Relaxed structures: Mg3Si2

Films of Mg3Si2 with (100) faces were cut to different thicknesses. Each has the bulk's composition, and bare surfaces. The in-plane lattice was held at the bulk's, and all atoms relaxed.

Mg3Si2 (P43212), relaxed in PBEsol:
{"group": "P4_32_12", "cell": {"a": 5.239, "c": 13.567}, "sites": [["Mg", "4a", 0.1307, 0.1307, 0], ["Mg", "8b", 0.096, 0.379, 0.3841], ["Si", "8b", 0.1042, 0.1662, 0.7999]]}

The (100) surface of Mg3Si2 (P43212), 5.2 Å film, relaxed in r2SCAN:
20
Lattice="5.2513 0 0 0 13.5899 0 0 0 17.3687" pbc="T T F"
Si 2.125 6.121 6.57
Mg 4.748 5.429 6.771
Si 1.842 0.82 6.918
Mg 2.026 3.434 6.887
Mg 0.725 8.484 6.919
Mg 4.552 1.619 7.784
Si 3.479 7.541 7.865
Mg 0.474 12.089 7.866
Mg 3.262 10.246 8.063
Si 3.024 12.934 8.386
Si 0.398 4.053 8.983
Mg 0.636 6.741 9.306
Mg 3.1 4.898 9.503
Si 0.854 9.446 9.503
Mg 1.926 1.778 9.584
Si 4.468 2.578 10.45
Mg 3.351 8.503 10.45
Mg 4.651 13.553 10.481
Mg 2.122 11.558 10.598
Si 4.75 10.867 10.799

The (100) surface of Mg3Si2 (P43212), 5.2 Å film, relaxed in PBEsol:
20
Lattice="5.2385 0 0 0 13.5677 0 0 0 17.3687" pbc="T T F"
Si 2.099 6.108 6.635
Mg 4.718 5.391 6.754
Si 1.833 0.803 6.93
Mg 2.045 3.417 6.867
Mg 0.719 8.487 6.899
Mg 4.542 1.622 7.765
Si 3.484 7.537 7.887
Mg 0.468 12.058 7.881
Mg 3.257 10.233 8.072
Si 3.027 12.92 8.408
Si 0.408 4.04 8.961
Mg 0.638 6.727 9.297
Mg 3.087 4.902 9.487
Si 0.865 9.422 9.482
Mg 1.923 1.77 9.604
Si 4.452 2.589 10.438
Mg 3.338 8.473 10.469
Mg 4.664 13.543 10.502
Mg 2.099 11.569 10.615
Si 4.719 10.852 10.733

The (100) surface of Mg3Si2 (P43212), 7.8 Å film, relaxed in r2SCAN:
30
Lattice="5.2513 0 0 0 13.5899 0 0 0 19.9811" pbc="T T F"
Si 2.429 5.97 6.344
Mg 5.019 5.407 6.712
Si 2.414 0.78 6.829
Mg 2.336 3.383 7
Mg 1.067 8.253 7.035
Mg 5.034 1.556 7.529
Si 3.669 7.574 7.7
Mg 1.023 12.212 7.917
Si 3.653 12.898 8.308
Mg 3.696 10.21 8.354
Si 0.281 3.95 8.965
Mg 2.874 5.187 9.245
Si 1.084 9.749 9.295
Mg 2.291 1.403 9.521
Mg 0.299 6.841 9.47
Mg 4.953 0.046 10.511
Mg 2.96 8.198 10.46
Si 4.167 2.954 10.686
Mg 2.377 11.982 10.736
Si 4.97 10.745 11.016
Mg 1.555 3.415 11.627
Si 1.599 6.103 11.673
Mg 4.228 5.417 12.064
Si 1.583 0.779 12.281
Mg 0.217 8.351 12.452
Mg 4.184 1.458 12.947
Mg 2.915 10.178 12.981
Si 2.838 7.575 13.152
Mg 0.232 12.201 13.269
Si 2.823 12.765 13.638

The (100) surface of Mg3Si2 (P43212), 7.8 Å film, relaxed in PBEsol:
30
Lattice="5.2385 0 0 0 13.5677 0 0 0 19.9811" pbc="T T F"
Si 2.381 5.97 6.388
Mg 4.969 5.362 6.708
Si 2.327 0.767 6.853
Mg 2.28 3.378 6.987
Mg 1.013 8.283 6.962
Mg 4.941 1.588 7.582
Si 3.633 7.557 7.73
Mg 0.938 12.163 7.921
Mg 3.63 10.198 8.278
Si 3.569 12.877 8.342
Si 0.318 3.959 9.009
Mg 2.921 5.15 9.257
Si 1.046 9.686 9.297
Mg 0.374 6.83 9.422
Mg 2.202 1.45 9.527
Mg 3.036 8.234 10.454
Mg 4.865 0.046 10.559
Si 4.192 2.902 10.684
Mg 2.317 11.934 10.724
Si 4.92 10.743 10.972
Si 1.67 6.093 11.639
Mg 1.609 3.414 11.703
Mg 4.3 5.379 12.061
Si 1.605 0.774 12.251
Mg 0.298 8.372 12.399
Mg 4.226 1.5 13.019
Mg 2.959 10.162 12.994
Si 2.912 7.551 13.128
Mg 0.269 12.145 13.273
Si 2.858 12.754 13.593

The (100) surface of Mg3Si2 (P43212), 10.4 Å film, relaxed in r2SCAN:
40
Lattice="5.2513 0 0 0 13.5899 0 0 0 22.5934" pbc="T T F"
Mg 4.766 5.46 6.826
Mg 0.913 8.486 6.773
Si 2.074 0.918 6.938
Si 2.145 6.086 6.882
Mg 1.982 3.493 7.054
Si 3.645 7.857 7.422
Mg 4.672 1.747 7.854
Mg 0.711 12.341 7.867
Mg 3.45 10.398 8.034
Si 3.363 12.984 8.323
Si 0.831 9.821 9.13
Si 0.277 4.178 9.184
Mg 0.434 6.987 9.304
Mg 2.929 5.137 9.403
Mg 1.955 1.508 9.569
Mg 3.031 8.451 10.219
Si 4.131 2.797 10.538
Mg 2.094 11.723 10.642
Mg 4.467 13.545 10.756
Si 4.643 10.61 10.944
Si 2.017 6.377 11.649
Mg 1.842 3.443 11.838
Mg 4.719 5.264 11.952
Si 1.506 0.6 12.056
Mg 0.405 8.536 12.375
Mg 4.58 1.89 13.024
Mg 0.304 11.85 13.19
Mg 3.06 10.001 13.29
Si 2.903 12.809 13.409
Si 3.457 7.166 13.463
Si 0.737 4.003 14.27
Mg 0.824 6.59 14.56
Mg 2.047 1.651 14.74
Mg 3.337 4.646 14.726
Si 1.019 9.13 15.171
Mg 4.608 13.494 15.539
Si 4.7 2.479 15.655
Si 4.77 10.901 15.712
Mg 3.538 8.501 15.821
Mg 2.14 11.528 15.767

The (100) surface of Mg3Si2 (P43212), 10.4 Å film, relaxed in PBEsol:
40
Lattice="5.2385 0 0 0 13.5677 0 0 0 22.5934" pbc="T T F"
Mg 4.744 5.357 6.802
Mg 0.883 8.482 6.813
Si 2.12 6.036 6.881
Si 1.989 0.819 6.952
Mg 2.001 3.414 7.001
Si 3.632 7.744 7.584
Mg 4.622 1.688 7.818
Mg 0.639 12.181 7.925
Mg 3.376 10.302 8.088
Si 3.274 12.901 8.372
Si 0.343 4.103 9.175
Mg 0.527 6.875 9.311
Si 0.845 9.652 9.275
Mg 2.987 5.078 9.371
Mg 1.898 1.522 9.559
Mg 3.156 8.372 10.349
Si 4.153 2.729 10.507
Mg 2.071 11.724 10.672
Mg 4.479 13.533 10.745
Si 4.646 10.707 10.93
Si 2.026 6.253 11.663
Mg 1.86 3.427 11.848
Mg 4.691 5.236 11.922
Si 1.534 0.663 12.087
Mg 0.537 8.588 12.244
Mg 4.518 1.87 13.034
Mg 0.367 11.881 13.222
Si 3.465 7.308 13.318
Mg 3.146 10.085 13.282
Si 2.962 12.857 13.418
Si 0.654 4.059 14.221
Mg 0.757 6.657 14.505
Mg 3.259 4.779 14.668
Mg 2.002 1.704 14.775
Si 1.012 9.215 15.01
Si 4.608 2.573 15.642
Mg 4.62 13.545 15.593
Si 4.74 10.924 15.712
Mg 3.502 8.478 15.78
Mg 2.125 11.602 15.792
